Relaxed point defects in ZrSc7As8 (Fm-3m)

Each is one defect in a periodic cell, named by the atoms that it adds and removes. Nearby atoms may have rearranged, and its site needn't be the most stable one. Unless it was free, the lattice is the bulk crystal's, which may come from another functional.

One interstitial H atom (As16HSc14Zr2), relaxed in r2SCAN with the lattice free:
33
Lattice="-5.4727 0 5.4726 5.4763 -0.0229 5.4763 -0.023 10.9626 -0.023" pbc="T T T"
Zr 0 0.047 0.009
As 0.018 2.775 0.027
As 0.01 5.573 2.638
Sc -2.741 0.011 2.741
As -0.008 0.046 2.743
Sc 2.729 0.027 2.739
As 2.709 2.762 2.719
Sc -2.753 5.481 2.729
Sc 2.72 5.501 2.729
As 2.71 8.248 2.72
Sc -0.028 8.265 2.717
Sc -0.062 2.833 2.813
H -1.192 4.109 4.29
Sc -2.67 2.833 5.42
Zr -0.126 5.354 5.357
Sc 5.416 5.494 5.425
As -0.037 8.186 5.446
As 5.438 8.242 5.448
As -2.739 0.046 5.474
As 2.743 -0.009 5.477
Sc 2.758 2.744 5.456
As 2.68 5.477 5.461
As -2.844 5.573 5.492
Sc 2.699 8.212 5.453
Sc -2.766 8.265 5.454
Sc -0.023 10.922 5.459
As 0.087 2.619 5.569
As -0.005 -0.009 8.225
Sc -0.026 2.744 8.24
As 2.694 2.711 8.176
As -0.021 5.477 8.163
Sc -0.03 8.212 8.181
As 2.707 8.211 8.189
